Relaxed structures from a DFT study of an O vacancy near the interface of Al2O3 on 4H-SiC(0001)

They can include metastable forms and reference structures, such as a clean host or a free molecule. Learned potentials proposed many of the starting structures, and made any amorphous part.

A periodic cell (Al50C75H4O80Si75, charge +2), relaxed in r2SCAN:
284
Lattice="11.0974 0 0 -0.4268 11.0892 0 0.2194 0.2714 24.2736" pbc="T T T"
C 8.18 0.803 0.108
C 10.329 3.078 0.197
C 7.316 3.751 0.201
C 4.283 4.447 0.179
C 6.491 6.662 0.205
C 3.432 7.516 0.242
C 0.442 8.209 0.218
C 8.683 8.914 0.237
C 5.591 9.644 0.162
C 0.053 0.085 0.281
C 5.171 1.52 0.307
C 2.582 10.484 0.291
C 2.218 2.345 0.388
C 1.293 5.234 0.382
C 9.458 5.979 0.419
Si 4.744 6.195 0.748
Si 6.486 0.274 0.797
Si 8.607 2.523 0.779
Si 5.608 3.272 0.833
Si 6.891 8.405 0.776
Si 8.997 10.683 0.847
Si 0.458 1.838 0.867
Si 7.729 5.451 0.894
Si 1.708 7.013 0.862
Si 3.926 9.21 0.881
Si 0.869 9.899 0.891
Si 3.492 1.077 0.988
Si 2.64 4.058 1.014
Si 10.7 4.735 1.038
Si 9.91 7.695 0.983
C 6.462 0.291 2.722
C 8.594 2.514 2.719
C 5.596 3.261 2.745
C 4.729 6.223 2.696
C 6.898 8.434 2.705
C 3.466 1.05 2.831
C 0.482 1.79 2.769
C 7.723 5.465 2.784
C 1.747 6.962 2.771
C 9.872 7.699 2.839
C 3.884 9.196 2.764
C 0.905 9.918 2.781
C 9.011 10.656 2.75
C 2.613 4.018 2.855
C 10.709 4.73 2.874
Si 1.747 0.55 3.417
Si 9.859 1.291 3.386
Si 6.885 2.019 3.36
Si 3.906 2.779 3.433
Si 8.987 4.225 3.423
Si 6.007 4.988 3.378
Si 3.041 5.753 3.412
Si 8.148 7.196 3.401
Si 5.178 7.941 3.353
Si 2.181 8.684 3.408
Si 10.288 9.432 3.416
Si 7.306 10.153 3.375
Si 4.337 10.9 3.411
Si 0.9 3.498 3.452
Si 0.052 6.468 3.451
C 1.745 0.54 5.312
C 9.857 1.281 5.297
C 6.869 2.011 5.279
C 3.887 2.757 5.318
C 0.897 3.489 5.333
C 8.991 4.227 5.316
C 6.001 4.98 5.284
C 3.031 5.728 5.309
C 0.045 6.457 5.335
C 8.142 7.196 5.301
C 5.166 7.935 5.277
C 2.18 8.675 5.31
C 10.286 9.423 5.309
C 7.298 10.146 5.287
C 4.315 10.888 5.309
Si 6.448 0.285 5.922
Si 3.455 1.028 5.929
Si 0.464 1.764 5.937
Si 8.568 2.501 5.923
Si 5.595 3.25 5.91
Si 2.607 3.993 5.929
Si 10.706 4.722 5.931
Si 7.708 5.468 5.911
Si 4.735 6.215 5.922
Si 1.754 6.95 5.939
Si 9.851 7.694 5.921
Si 6.866 8.428 5.925
Si 3.889 9.162 5.932
Si 0.896 9.903 5.931
Si 9 10.645 5.925
C 6.433 0.272 7.825
C 3.445 1.018 7.825
C 0.461 1.754 7.836
C 8.559 2.493 7.826
C 5.585 3.241 7.8
C 2.601 3.981 7.823
C 10.703 4.714 7.821
C 7.707 5.462 7.799
C 4.726 6.207 7.824
C 1.747 6.934 7.834
C 9.847 7.686 7.808
C 6.859 8.42 7.834
C 3.878 9.155 7.849
C 0.892 9.885 7.827
C 8.995 10.634 7.828
Si 5.157 1.516 8.432
Si 2.173 2.257 8.446
Si 10.268 2.986 8.436
Si 7.279 3.742 8.432
Si 4.313 4.472 8.437
Si 1.318 5.205 8.438
Si 9.414 5.959 8.409
Si 0.457 8.157 8.441
Si 8.129 0.762 8.454
Si 6.434 6.69 8.451
Si 3.447 7.431 8.471
Si 8.568 8.907 8.461
Si 5.584 9.64 8.495
Si 2.588 10.384 8.469
Si 10.709 11.108 8.452
C 5.144 1.514 10.311
C 10.253 2.977 10.349
C 7.268 3.741 10.338
C 4.307 4.461 10.338
C 9.414 5.953 10.28
C 6.432 6.674 10.344
C 0.455 8.13 10.345
C 8.112 0.748 10.374
C 2.17 2.262 10.366
C 1.313 5.184 10.354
C 3.427 7.42 10.407
C 8.575 8.899 10.376
C 5.577 9.621 10.444
C 2.572 10.381 10.396
C 10.71 11.089 10.357
Si 3.449 1.033 10.947
Si 0.456 1.739 10.917
Si 8.522 2.487 10.874
Si 2.614 3.982 10.944
Si 10.677 4.723 10.885
Si 1.715 6.895 10.948
Si 9.844 7.644 10.934
Si 6.387 0.283 11.003
Si 5.572 3.226 10.961
Si 7.723 5.467 10.95
Si 4.737 6.18 10.959
Si 6.879 8.364 11.049
Si 3.852 9.146 11.015
Si 0.868 9.835 10.992
Si 8.99 10.626 10.959
H 0.463 1.707 12.402
O 8.409 2.514 12.545
O 10.577 4.832 12.521
H 4.683 6.143 12.463
O 3.543 1.114 12.624
O 5.531 3.133 12.637
O 2.772 4.039 12.622
O 7.918 5.499 12.587
O 7.017 8.145 12.634
O 9.117 10.695 12.612
O 6.183 0.416 12.65
O 1.651 6.826 12.671
O 9.886 7.603 12.651
O 3.684 9.259 12.685
O 0.794 9.549 12.669
Al 9.085 4.142 13.494
Al 4.225 10.938 13.527
Al 3.775 2.795 13.65
Al 8.129 7.201 13.641
Al 6.854 2.289 13.691
Al 2.064 8.516 13.69
Al 10.2 9.386 13.709
Al 9.638 1.058 13.809
Al -0.11 6.235 13.777
Al 2.694 5.468 13.9
O 10.265 2.74 14.153
O 10.6 11.084 14.446
O 7.987 1.003 14.581
O 4.955 1.768 14.633
O 7.662 3.735 14.603
O 1.088 4.992 14.592
O 9.455 5.651 14.553
O 8.788 8.753 14.616
O 2.596 10.282 14.599
O 2.041 2.119 14.658
O 3.014 7.135 14.689
O 3.899 4.37 14.777
O 0.393 8.01 14.755
Al 1.607 0.378 14.9
Al 0.659 3.268 14.936
O 5.157 10.387 15.106
O 7.348 6.827 15.268
Al 7.855 5.166 15.692
Al 6.695 11.136 15.741
Al 3.798 9.641 16.025
Al 8.094 8.313 16.202
Al 4.744 1.352 16.324
Al 4.603 4.423 16.392
Al 3.036 7.144 16.465
O 0.077 2.916 16.644
O 2.178 8.839 16.633
O 0.799 11.256 16.637
O 6.366 4.388 16.743
Al 0.401 7.968 16.679
O 6.42 1.341 16.859
O 4.506 8.158 16.906
O 7.445 10.007 16.86
O 3.443 11.091 17.022
O 9.103 5.195 17.129
O 9.704 8.039 17.107
O 4.183 2.828 17.154
O 1.394 6.525 17.177
O 3.687 5.643 17.302
Al 0.381 1.378 17.627
Al 9.889 3.697 17.636
Al 6.82 2.909 17.703
O 7.29 7.475 17.734
Al 1.845 10.321 17.706
O 8.52 2.674 17.958
Al 8.81 6.627 18.241
Al 5.653 7.86 18.267
O 10.24 0.437 18.493
Al 2.275 5.568 18.452
O 0.583 9.042 18.473
O 1.815 1.659 18.624
Al 3.399 2.392 18.67
Al 7.155 10.396 18.652
O 5.575 9.589 18.898
O 10.618 2.978 19.136
Al 9.994 9.086 19.102
O 2.495 3.931 19.155
O 6.177 3.526 19.345
O 2.587 10.137 19.273
O 4.64 1.263 19.449
Al 9.187 1.605 19.361
O 7.448 0.913 19.476
O 9.933 7.286 19.464
O 8.271 9.39 19.538
O 8.23 5.553 19.61
O 5.386 6.555 19.564
Al 4.253 10.506 19.665
O 1.808 6.622 19.806
Al 6.556 5.215 19.901
Al 1.832 8.513 19.855
Al 1.111 2.941 19.953
Al 5.913 2.131 20.479
O 3.516 8.36 20.524
Al 9.464 6.293 20.908
O 10.247 9.797 20.881
O 1.497 1.493 21.094
Al 4.43 7.034 21.114
O 9.651 1.302 21.158
O 0.759 4.223 21.154
Al 8.553 9.234 21.39
O 4.523 10.474 21.445
Al 11.171 0.379 21.465
Al 1.53 5.862 21.482
O 1.399 9.098 21.522
O 4.394 2.649 21.559
O 3.455 5.581 21.633
O 8.291 7.436 21.621
O 6.536 5.216 21.736
O 7.207 2.387 21.78
O 11.038 6.871 21.769
O 5.773 7.986 21.868
O 7.318 10.434 21.913
O 9.288 4.704 21.976
Al 2.976 1.512 22.129
Al 3.046 9.433 22.07
Al 8.299 1.014 22.359
Al 7.685 4.007 22.51
Al 6.92 6.85 22.547
Al 5.792 9.706 22.463
Al 3.929 4.139 22.624
Al 0.033 8.534 22.57
Al 10.89 4.183 22.689
O 2.722 11.018 23.037
O 0.315 0.269 23.127
O 3.516 8.057 23.071
O 9.379 9.124 23.084
O 2.628 2.866 23.197
O 1.257 5.254 23.226
H 5.36 1.779 23.486
H 9.734 6.289 23.604

A periodic cell (Al50C75H4O80Si75, charge +2), relaxed in r2SCAN:
284
Lattice="11.0974 0 0 -0.4268 11.0892 0 0.2194 0.2714 24.2736" pbc="T T T"
C 8.186 0.792 0.109
C 10.326 3.073 0.213
C 7.309 3.735 0.214
C 4.285 4.443 0.186
C 6.505 6.655 0.183
C 8.694 8.9 0.226
C 5.61 9.634 0.179
C 0.048 0.09 0.305
C 5.178 1.511 0.322
C 3.44 7.508 0.267
C 0.446 8.194 0.251
C 2.583 10.489 0.313
C 2.212 2.348 0.367
C 1.286 5.236 0.378
C 9.459 5.969 0.42
Si 4.755 6.188 0.748
Si 6.493 0.269 0.805
Si 8.605 2.512 0.787
Si 5.604 3.264 0.845
Si 6.904 8.391 0.778
Si 0.459 1.839 0.879
Si 7.729 5.441 0.889
Si 1.716 7.005 0.884
Si 3.943 9.204 0.893
Si 0.867 9.898 0.9
Si 8.997 10.673 0.852
Si 3.495 1.083 0.986
Si 2.639 4.056 1.001
Si 10.702 4.731 1.049
Si 9.909 7.684 0.997
C 6.465 0.287 2.726
C 8.593 2.507 2.72
C 4.735 6.222 2.693
C 6.902 8.426 2.704
C 3.464 1.057 2.828
C 0.483 1.791 2.773
C 5.595 3.259 2.751
C 2.609 4.02 2.845
C 7.724 5.46 2.779
C 1.75 6.959 2.781
C 9.871 7.693 2.845
C 3.886 9.199 2.767
C 0.905 9.918 2.783
C 9.007 10.646 2.751
C 10.709 4.729 2.878
Si 1.748 0.551 3.416
Si 9.859 1.285 3.384
Si 6.884 2.016 3.362
Si 3.903 2.782 3.432
Si 8.986 4.22 3.421
Si 6.009 4.986 3.377
Si 3.046 5.75 3.409
Si 8.148 7.189 3.402
Si 5.182 7.938 3.351
Si 2.183 8.684 3.409
Si 10.287 9.428 3.416
Si 7.305 10.147 3.376
Si 4.337 10.905 3.409
Si 0.902 3.499 3.452
Si 0.054 6.465 3.455
C 1.746 0.539 5.305
C 9.857 1.278 5.289
C 6.868 2.009 5.275
C 3.885 2.759 5.312
C 0.899 3.49 5.327
C 8.991 4.225 5.31
C 6.001 4.979 5.279
C 3.034 5.726 5.303
C 0.047 6.455 5.331
C 8.142 7.193 5.297
C 5.167 7.934 5.271
C 2.182 8.674 5.305
C 10.287 9.421 5.303
C 7.297 10.142 5.282
C 4.314 10.889 5.303
Si 6.447 0.282 5.916
Si 3.454 1.03 5.922
Si 0.466 1.764 5.927
Si 8.567 2.498 5.913
Si 5.594 3.25 5.904
Si 2.608 3.993 5.925
Si 10.706 4.721 5.924
Si 7.707 5.465 5.906
Si 4.736 6.214 5.918
Si 1.756 6.949 5.931
Si 9.851 7.693 5.913
Si 6.866 8.425 5.921
Si 3.891 9.162 5.926
Si 0.897 9.903 5.923
Si 8.999 10.642 5.916
C 6.431 0.269 7.814
C 3.445 1.022 7.812
C 0.464 1.756 7.819
C 8.558 2.49 7.808
C 5.585 3.242 7.79
C 2.602 3.982 7.814
C 10.704 4.713 7.808
C 7.706 5.46 7.789
C 4.727 6.208 7.816
C 1.749 6.934 7.82
C 9.847 7.686 7.793
C 6.86 8.418 7.825
C 3.881 9.154 7.839
C 0.894 9.887 7.812
C 8.993 10.632 7.812
Si 8.128 0.76 8.436
Si 5.157 1.516 8.419
Si 2.174 2.259 8.438
Si 10.266 2.981 8.415
Si 7.28 3.74 8.418
Si 4.313 4.475 8.428
Si 1.32 5.206 8.426
Si 9.413 5.959 8.392
Si 6.434 6.689 8.444
Si 0.458 8.158 8.421
Si 8.568 8.905 8.447
Si 10.707 11.112 8.43
Si 3.446 7.43 8.463
Si 5.587 9.637 8.49
Si 2.594 10.389 8.451
C 8.11 0.745 10.347
C 5.146 1.516 10.294
C 10.248 2.97 10.319
C 7.271 3.737 10.319
C 4.306 4.466 10.325
C 1.312 5.189 10.337
C 9.413 5.953 10.257
C 6.432 6.672 10.336
C 0.457 8.136 10.315
C 10.705 11.097 10.324
C 2.171 2.267 10.36
C 3.424 7.42 10.399
C 8.577 8.895 10.356
C 5.582 9.616 10.44
C 2.581 10.391 10.367
Si 10.674 4.712 10.834
Si 3.454 1.04 10.94
Si 0.454 1.741 10.896
Si 8.52 2.478 10.854
Si 5.572 3.23 10.937
Si 2.613 3.992 10.944
Si 7.724 5.461 10.931
Si 1.706 6.902 10.935
Si 9.85 7.645 10.907
Si 0.872 9.853 10.939
Si 8.988 10.623 10.929
Si 6.389 0.284 10.985
Si 4.737 6.182 10.952
Si 3.851 9.149 10.993
Si 6.891 8.355 11.051
H 0.443 1.711 12.379
O 8.41 2.481 12.528
O 10.573 4.793 12.468
H 4.684 6.152 12.458
O 6.186 0.425 12.63
O 3.565 1.122 12.617
O 5.531 3.151 12.604
O 2.774 4.065 12.617
O 7.92 5.472 12.563
O 9.914 7.585 12.616
O 7.06 8.118 12.631
O 0.808 9.622 12.594
O 9.09 10.689 12.578
O 1.607 6.843 12.661
O 3.679 9.261 12.663
Al 9.065 4.147 13.468
Al 4.232 10.919 13.502
Al 3.807 2.835 13.63
Al -0.104 6.169 13.635
Al 6.817 2.269 13.681
Al 8.183 7.187 13.66
Al 2.047 8.585 13.659
Al 10.208 9.439 13.666
Al 9.604 1.098 13.752
Al 2.706 5.501 13.966
O 10.246 2.776 14.121
O 10.578 11.149 14.364
O 9.467 5.696 14.483
O 7.981 0.994 14.568
O 5.031 1.834 14.608
O 2.043 2.121 14.638
O 7.637 3.733 14.565
O 1.073 5.004 14.557
O 0.396 8.314 14.636
O 8.824 8.742 14.61
O 2.593 10.306 14.574
O 2.891 7.21 14.749
O 3.907 4.361 14.771
Al 1.579 0.39 14.855
Al 0.662 3.271 14.883
O 5.158 10.38 15.052
O 7.389 6.833 15.295
Al 7.765 5.127 15.67
Al 6.68 11.122 15.721
Al 3.772 9.662 16.003
Al 8.155 8.357 16.228
Al 4.821 1.467 16.298
Al 4.561 4.475 16.438
Al 0.397 8.388 16.41
O 0.074 2.889 16.572
Al 2.926 7.145 16.579
O 0.688 11.182 16.572
O 6.488 1.372 16.845
O 6.38 4.376 16.779
O 2.106 9.045 16.755
O 4.434 8.236 16.909
O 7.376 9.967 16.858
O 3.56 11.179 16.939
O 9.03 5.083 17.063
O 1.086 6.824 17.059
O 9.815 8.577 17.142
O 4.239 2.849 17.218
O 3.759 5.763 17.183
Al 0.45 1.433 17.63
Al 9.944 3.649 17.615
O 7.3 7.412 17.745
Al 2.019 10.742 17.695
Al 6.835 2.904 17.76
O 8.562 2.698 18.116
Al 5.567 7.747 18.209
Al 8.54 6.272 18.298
O 2.055 1.354 18.377
O 10.317 0.338 18.477
Al 0.532 6.95 18.698
Al 7.093 10.256 18.658
Al 3.506 2.293 18.757
O 0.437 8.756 18.899
Al 9.962 9.624 18.854
O 10.861 2.784 19.003
O 5.557 9.447 18.971
O 10.087 6.372 19.204
O 2.566 10.156 19.253
O 7.544 0.755 19.434
Al 9.188 1.502 19.372
O 6.093 3.424 19.392
O 4.7 1.115 19.549
O 8.32 9.274 19.467
O 5.286 6.55 19.605
O 2.754 3.528 19.662
O 7.966 5.43 19.698
Al 4.248 10.336 19.799
O 1.742 6.832 19.939
Al 6.299 5.121 19.977
Al 1.843 8.706 20.037
Al 1.186 2.999 20.097
Al 5.841 2.074 20.582
O 3.538 8.53 20.628
O 10.201 9.945 20.818
Al 9.43 6.122 20.916
O 9.665 1.37 21.149
O 1.493 1.461 21.075
O 0.617 4.304 21.144
Al 4.37 7.097 21.143
Al 8.612 9.196 21.323
Al 11.17 0.414 21.499
Al 1.515 5.88 21.478
O 8.296 7.379 21.503
O 4.57 10.512 21.573
O 4.465 2.621 21.698
O 3.41 5.642 21.684
O 10.945 6.91 21.718
O 1.386 9.222 21.685
O 7.205 2.326 21.789
O 6.416 5.159 21.806
O 5.778 7.982 21.879
O 7.381 10.391 21.9
O 9.219 4.652 22.006
Al 2.977 1.575 22.122
Al 3.06 9.523 22.231
Al 8.33 0.984 22.358
Al 7.614 3.953 22.531
Al 6.926 6.829 22.51
Al 5.855 9.691 22.493
Al 3.94 4.174 22.619
Al 0.032 8.491 22.633
Al 10.846 4.196 22.727
O 3.518 8.065 23.103
O 9.388 9.05 23.061
O 2.694 11.114 23.074
O 0.229 0.318 23.159
O 2.559 2.934 23.167
O 1.182 5.317 23.223
H 5.363 1.775 23.504
H 9.734 6.297 23.606

A periodic cell (Al50C75H4O80Si75, charge +2), relaxed in r2SCAN:
284
Lattice="11.0974 0 0 -0.4268 11.0892 0 0.2194 0.2714 24.2736" pbc="T T T"
C 8.192 0.795 0.111
C 10.335 3.068 0.183
C 7.325 3.743 0.199
C 4.296 4.437 0.183
C 6.498 6.655 0.202
C 3.443 7.496 0.228
C 0.445 8.207 0.193
C 8.682 8.905 0.243
C 5.605 9.636 0.165
C 0.061 0.072 0.259
C 5.183 1.511 0.309
C 2.589 10.478 0.295
C 2.227 2.338 0.373
C 1.293 5.229 0.368
C 9.464 5.972 0.408
Si 6.499 0.27 0.8
Si 0.465 1.827 0.848
Si 8.616 2.515 0.778
Si 5.62 3.262 0.837
Si 4.761 6.177 0.752
Si 1.702 7.008 0.844
Si 6.901 8.396 0.785
Si 9.006 10.674 0.848
Si 7.738 5.443 0.892
Si 3.938 9.204 0.872
Si 0.871 9.891 0.885
Si 3.502 1.073 0.984
Si 2.643 4.052 1.002
Si 10.703 4.728 1.028
Si 9.917 7.689 0.973
C 6.468 0.283 2.721
C 8.599 2.507 2.715
C 5.602 3.254 2.744
C 4.733 6.218 2.691
C 6.901 8.426 2.707
C 9.015 10.649 2.748
C 3.47 1.045 2.825
C 0.486 1.781 2.753
C 2.615 4.013 2.843
C 7.728 5.459 2.779
C 1.752 6.957 2.754
C 9.877 7.692 2.83
C 3.886 9.186 2.75
C 0.907 9.912 2.773
C 10.712 4.723 2.864
Si 1.749 0.544 3.41
Si 9.864 1.284 3.382
Si 6.89 2.013 3.361
Si 3.909 2.774 3.429
Si 0.902 3.491 3.442
Si 8.991 4.218 3.42
Si 6.013 4.981 3.376
Si 3.042 5.747 3.404
Si 0.056 6.461 3.442
Si 8.154 7.19 3.398
Si 5.182 7.934 3.352
Si 2.182 8.678 3.4
Si 10.291 9.425 3.412
Si 7.311 10.147 3.375
Si 4.341 10.894 3.405
C 1.746 0.535 5.303
C 9.858 1.276 5.29
C 6.87 2.006 5.276
C 3.887 2.753 5.311
C 0.898 3.483 5.323
C 8.992 4.222 5.31
C 6.001 4.976 5.278
C 3.031 5.723 5.3
C 0.047 6.451 5.325
C 8.143 7.191 5.295
C 5.166 7.93 5.271
C 2.181 8.669 5.301
C 10.287 9.418 5.303
C 7.299 10.141 5.283
C 4.316 10.882 5.3
Si 6.448 0.279 5.92
Si 3.455 1.023 5.924
Si 0.465 1.759 5.932
Si 8.569 2.496 5.921
Si 5.594 3.245 5.907
Si 2.607 3.988 5.924
Si 10.707 4.716 5.925
Si 7.708 5.463 5.908
Si 4.734 6.21 5.918
Si 1.754 6.945 5.934
Si 9.852 7.689 5.917
Si 6.867 8.423 5.923
Si 3.889 9.157 5.929
Si 0.896 9.898 5.926
Si 9.001 10.64 5.922
C 6.431 0.268 7.821
C 3.443 1.015 7.817
C 0.46 1.751 7.828
C 8.557 2.488 7.82
C 5.583 3.238 7.793
C 2.599 3.979 7.815
C 10.702 4.71 7.813
C 7.704 5.458 7.792
C 4.724 6.203 7.817
C 1.745 6.931 7.826
C 9.844 7.682 7.801
C 6.857 8.417 7.829
C 3.876 9.151 7.842
C 0.89 9.882 7.819
C 8.993 10.631 7.823
Si 5.155 1.513 8.429
Si 2.171 2.254 8.441
Si 10.266 2.981 8.432
Si 7.275 3.739 8.428
Si 4.311 4.469 8.433
Si 1.315 5.202 8.435
Si 9.411 5.955 8.403
Si 6.432 6.686 8.447
Si 0.454 8.154 8.435
Si 10.707 11.106 8.447
Si 8.127 0.757 8.453
Si 3.444 7.428 8.468
Si 8.566 8.905 8.459
Si 5.581 9.636 8.494
Si 2.587 10.382 8.464
C 5.14 1.511 10.307
C 10.247 2.973 10.342
C 7.261 3.739 10.33
C 4.303 4.459 10.333
C 1.306 5.183 10.349
C 9.406 5.95 10.27
C 6.426 6.673 10.338
C 0.448 8.128 10.335
C 10.706 11.088 10.347
C 8.107 0.745 10.373
C 2.166 2.262 10.358
C 3.422 7.418 10.401
C 8.569 8.898 10.372
C 5.572 9.618 10.442
C 2.569 10.38 10.386
Si 3.444 1.033 10.942
Si 0.454 1.737 10.913
Si 8.514 2.485 10.87
Si 2.61 3.982 10.943
Si 10.668 4.719 10.876
Si 7.716 5.464 10.946
Si 1.709 6.895 10.943
Si 9.837 7.641 10.927
Si 6.38 0.279 11.006
Si 5.565 3.223 10.963
Si 4.732 6.179 10.955
Si 6.874 8.361 11.047
Si 3.845 9.145 11.014
Si 0.864 9.835 10.982
Si 8.99 10.625 10.962
H 0.466 1.704 12.396
O 8.388 2.522 12.537
O 10.551 4.828 12.508
H 4.681 6.146 12.458
O 3.532 1.117 12.614
O 5.524 3.128 12.636
O 2.771 4.043 12.617
O 7.899 5.494 12.583
O 9.87 7.591 12.638
O 7.01 8.139 12.632
O 0.793 9.559 12.648
O 9.125 10.695 12.613
O 6.171 0.412 12.652
O 1.643 6.833 12.661
O 3.675 9.258 12.682
Al 9.067 4.133 13.488
Al 4.204 10.943 13.54
Al 8.123 7.199 13.646
Al 6.846 2.278 13.68
Al 3.742 2.785 13.659
Al 2.05 8.52 13.686
Al 10.215 9.367 13.723
Al 9.643 1.039 13.827
Al 10.969 6.226 13.756
Al 2.679 5.479 13.909
O 10.255 2.731 14.136
O 1.064 4.989 14.544
O 9.432 5.655 14.543
O 10.601 11.071 14.467
O 7.98 0.987 14.575
O 4.934 1.744 14.63
O 2.03 2.13 14.646
O 7.648 3.727 14.605
O 8.773 8.75 14.618
O 2.587 10.306 14.584
O 2.978 7.139 14.712
O 0.336 8.073 14.69
O 3.875 4.364 14.785
Al 1.602 0.392 14.925
Al 0.643 3.28 14.928
O 5.137 10.362 15.123
O 7.337 6.835 15.287
Al 7.834 5.163 15.689
Al 6.682 11.119 15.733
Al 3.744 9.607 16.028
Al 8.066 8.329 16.207
Al 4.753 1.321 16.325
Al 4.583 4.403 16.393
Al 2.847 7.065 16.522
O 0.051 2.939 16.62
Al 0.343 7.974 16.602
O 2.103 8.896 16.597
O 1.241 0.232 16.674
O 6.355 4.387 16.747
O 6.44 1.335 16.854
O 7.419 9.996 16.867
O 1.239 6.57 17.023
O 4.374 8.121 16.97
O 3.445 11.075 17.032
O 9.061 5.212 17.13
O 4.224 2.8 17.171
O 9.657 8.152 17.157
O 3.687 5.604 17.349
Al 0.407 1.458 17.649
Al 6.833 2.909 17.691
Al 9.926 3.751 17.65
Al 1.821 10.305 17.706
O 7.208 7.452 17.771
O 8.535 2.733 18.014
Al 8.713 6.581 18.259
Al 5.561 7.835 18.254
O 10.28 0.504 18.51
O 0.593 9.041 18.538
O 1.857 1.825 18.604
Al 3.522 2.341 18.724
Al 7.162 10.378 18.661
O 5.594 9.54 18.93
Al 9.986 8.972 19.028
O 10.687 3.034 19.133
Al 3.274 5.557 19.096
O 2.581 10.159 19.279
Al 9.218 1.638 19.366
O 6.144 3.474 19.35
O 9.902 7.194 19.429
O 7.468 0.905 19.49
O 4.695 1.178 19.488
O 2.901 3.861 19.481
O 5.067 6.35 19.523
O 8.305 9.386 19.534
O 8.101 5.562 19.632
Al 4.258 10.42 19.708
O 2.013 6.617 19.844
Al 1.865 8.517 19.844
Al 1.217 2.99 19.939
Al 6.451 5.155 19.933
Al 5.986 2.045 20.474
O 3.591 8.449 20.532
Al 9.448 6.269 20.897
O 10.274 9.748 20.92
O 1.535 1.487 21.082
O 0.777 4.241 21.14
O 9.688 1.311 21.159
Al 11.203 0.372 21.431
Al 8.573 9.229 21.379
Al 1.481 5.883 21.476
Al 4.29 7.165 21.469
O 1.44 9.078 21.526
O 4.555 10.5 21.498
O 4.475 2.6 21.614
O 8.301 7.426 21.612
O 3.465 5.57 21.68
O 11.034 6.895 21.719
O 7.257 2.375 21.78
O 6.509 5.199 21.761
O 5.816 7.994 21.868
O 7.352 10.443 21.904
O 9.292 4.696 21.957
Al 3.013 1.526 22.115
Al 3.046 9.506 22.083
Al 8.352 1.013 22.365
Al 7.692 3.993 22.509
Al 6.948 6.835 22.547
Al 0.01 8.584 22.523
Al 5.841 9.729 22.476
Al 3.979 4.1 22.632
Al 10.897 4.161 22.671
O 3.534 8.027 23.015
O 2.706 11.039 23.044
O 9.353 9.099 23.094
O -0.131 11.298 23.105
O 2.632 2.878 23.18
O 1.227 5.273 23.216
H 5.377 1.772 23.489
H 9.742 6.284 23.594
